Relaxed surfaces of Rh3In5TeAl (Fmm2)

Miller indices refer to the conventional cell with roughly a = 13.1 Å, b = 13.0 Å, c = 9.2 Å. A slab's termination, or an adsorbate's site, needn't be the most stable one. Unless it was free, the lattice is the bulk crystal's, which may come from another functional.

A (100) slab (4 Al, 20 In, 12 Rh and 4 Te atoms), relaxed in RPBE:
40
Lattice="8.2035 0 0 -2.7523 7.728 0 0 0 27.7671" pbc="T T F"
In 3.956 0.033 7.381
Te 4.54 6.305 8.093
Rh 6.376 1.063 8.302
Rh -1.014 6.524 8.266
Al 0.717 1.001 8.736
In 4.278 2.8 8.925
In 1.098 4.762 8.889
Rh 3.539 4.995 10.435
Rh 1.782 2.538 10.462
In 6.328 5.164 10.505
In 7.23 2.427 10.579
In 2.762 7.624 10.561
In -0.131 7.671 10.649
In 1.247 4.745 12.144
In 4.031 2.765 12.156
Al 0.762 1.123 12.559
Te 4.487 6.345 12.816
Rh 6.373 1.166 12.917
Rh -1.042 6.404 12.916
In 6.758 3.761 13.869
In 1.28 7.625 13.898
Rh 0.895 5.03 14.85
Rh 4.436 2.54 14.851
Te 1.762 2.481 14.951
Al 3.487 4.987 15.209
In 6.725 0.881 15.623
In -1.447 6.629 15.611
In 5.346 3.807 17.118
In 0.037 3.76 17.206
In 1.752 6.291 17.188
Rh 0.814 1.131 17.333
In 3.603 1.3 17.262
Rh 4.508 6.402 17.305
In -1.2 6.664 18.843
In 6.576 0.898 18.878
Al 3.443 4.865 19.031
Rh 4.464 2.66 19.501
Rh 0.898 4.927 19.465
Te 1.814 2.441 19.674
In 6.681 3.897 20.386

A (100) slab with O added as an adsorbate (4 Al, 20 In, 1 O, 12 Rh and 4 Te atoms), relaxed in RPBE with the first 27 atoms held:
41
Lattice="8.2035 0 0 -2.7523 7.728 0 0 0 27.7671" pbc="T T F"
In 3.956 0.033 6.131
Te 4.54 6.305 6.843
Rh -1.014 6.524 7.016
Rh 6.376 1.063 7.052
Al 0.717 1.001 7.486
In 1.098 4.762 7.639
In 4.278 2.8 7.675
Rh 1.782 2.538 9.212
Rh 3.539 4.995 9.185
In 7.23 2.427 9.329
In 6.328 5.164 9.255
In 2.762 7.624 9.311
In -0.131 7.671 9.399
In 4.031 2.765 10.906
In 1.247 4.745 10.894
Al 0.762 1.123 11.309
Te 4.487 6.345 11.566
Rh 6.373 1.166 11.667
Rh -1.042 6.404 11.666
In 6.758 3.761 12.619
In 1.28 7.625 12.648
Rh 4.436 2.54 13.601
Rh 0.895 5.03 13.6
Te 1.762 2.481 13.701
Al 3.487 4.987 13.959
In 6.725 0.881 14.373
In -1.447 6.629 14.361
In -0.046 3.737 15.931
In 5.219 3.782 15.911
Rh 4.512 6.391 15.891
In 3.597 1.199 15.996
In 1.786 6.164 15.991
Rh 0.765 1.097 16.147
In -1.366 6.647 17.738
In 6.576 0.73 17.78
Al 3.545 5.014 18.06
Rh 4.444 2.61 18.238
Rh 0.815 4.87 18.225
Te 1.821 2.448 18.367
O 4.416 6.452 18.643
In 6.685 3.774 19.116

A (100) slab with O added as an adsorbate (4 Al, 20 In, 1 O, 12 Rh and 4 Te atoms), relaxed in RPBE with the first 27 atoms held:
41
Lattice="8.2035 0 0 -2.7523 7.728 0 0 0 27.7671" pbc="T T F"
In 3.956 0.033 6.131
Te 4.54 6.305 6.843
Rh -1.014 6.524 7.016
Rh 6.376 1.063 7.052
Al 0.717 1.001 7.486
In 1.098 4.762 7.639
In 4.278 2.8 7.675
Rh 1.782 2.538 9.212
Rh 3.539 4.995 9.185
In 7.23 2.427 9.329
In 6.328 5.164 9.255
In 2.762 7.624 9.311
In -0.131 7.671 9.399
In 4.031 2.765 10.906
In 1.247 4.745 10.894
Al 0.762 1.123 11.309
Te 4.487 6.345 11.566
Rh 6.373 1.166 11.667
Rh -1.042 6.404 11.666
In 6.758 3.761 12.619
In 1.28 7.625 12.648
Rh 4.436 2.54 13.601
Rh 0.895 5.03 13.6
Te 1.762 2.481 13.701
Al 3.487 4.987 13.959
In 6.725 0.881 14.373
In -1.447 6.629 14.361
In 5.271 3.812 15.88
In 1.788 6.244 15.888
Rh 0.827 1.182 15.997
In 3.599 1.281 16.021
In -0.015 3.808 15.996
Rh 4.538 6.444 16.022
In -1.278 6.771 17.623
In 6.125 0.461 17.945
Al 3.689 5.079 18.032
Te 1.812 2.575 18.306
Rh 4.441 2.697 18.251
Rh 0.834 5.127 18.268
O 2.66 6.18 18.95
In 6.716 3.869 18.952

A (100) slab with O added as an adsorbate (4 Al, 20 In, 1 O, 12 Rh and 4 Te atoms), relaxed in RPBE with the first 27 atoms held:
41
Lattice="8.2035 0 0 -2.7523 7.728 0 0 0 27.7671" pbc="T T F"
In 3.956 0.033 6.131
Te 4.54 6.305 6.843
Rh -1.014 6.524 7.016
Rh 6.376 1.063 7.052
Al 0.717 1.001 7.486
In 1.098 4.762 7.639
In 4.278 2.8 7.675
Rh 1.782 2.538 9.212
Rh 3.539 4.995 9.185
In 7.23 2.427 9.329
In 6.328 5.164 9.255
In 2.762 7.624 9.311
In -0.131 7.671 9.399
In 4.031 2.765 10.906
In 1.247 4.745 10.894
Al 0.762 1.123 11.309
Te 4.487 6.345 11.566
Rh 6.373 1.166 11.667
Rh -1.042 6.404 11.666
In 6.758 3.761 12.619
In 1.28 7.625 12.648
Rh 4.436 2.54 13.601
Rh 0.895 5.03 13.6
Te 1.762 2.481 13.701
Al 3.487 4.987 13.959
In 6.725 0.881 14.373
In -1.447 6.629 14.361
In 3.578 1.169 15.947
In 5.236 3.762 15.887
In -0.041 3.748 15.959
Rh 4.508 6.403 15.953
Rh 0.771 1.089 16.136
In 1.806 6.145 16.071
In 6.591 0.913 17.594
In -1.337 6.61 17.76
Al 3.762 4.986 18.047
Rh 4.441 2.488 18.2
Rh 0.796 4.849 18.261
Te 1.84 2.45 18.359
O 5.046 5.6 19.101
In 6.561 3.897 19.251

A (100) slab with CO added as an adsorbate (4 Al, 1 C, 20 In, 1 O, 12 Rh and 4 Te atoms), relaxed in RPBE with the first 27 atoms held:
42
Lattice="8.2035 0 0 -2.7523 7.728 0 0 0 27.7671" pbc="T T F"
In 3.956 0.033 6.131
Te 4.54 6.305 6.843
Rh -1.014 6.524 7.016
Rh 6.376 1.063 7.052
Al 0.717 1.001 7.486
In 1.098 4.762 7.639
In 4.278 2.8 7.675
Rh 1.782 2.538 9.212
Rh 3.539 4.995 9.185
In 7.23 2.427 9.329
In 6.328 5.164 9.255
In 2.762 7.624 9.311
In -0.131 7.671 9.399
In 4.031 2.765 10.906
In 1.247 4.745 10.894
Al 0.762 1.123 11.309
Te 4.487 6.345 11.566
Rh 6.373 1.166 11.667
Rh -1.042 6.404 11.666
In 6.758 3.761 12.619
In 1.28 7.625 12.648
Rh 4.436 2.54 13.601
Rh 0.895 5.03 13.6
Te 1.762 2.481 13.701
Al 3.487 4.987 13.959
In 6.725 0.881 14.373
In -1.447 6.629 14.361
In 5.347 3.828 15.861
In 1.775 6.301 15.928
Rh 0.825 1.145 16.047
In 3.616 1.309 16.012
In 0.035 3.814 16.037
Rh 4.513 6.426 16.075
In 6.597 0.966 17.599
In -1.2 6.685 17.566
Al 3.467 4.932 17.847
Rh 4.474 2.702 18.238
Te 1.817 2.484 18.366
Rh 0.948 5.11 18.428
In 6.659 3.971 19.158
C 1.516 6.049 19.966
O 1.839 6.621 20.929
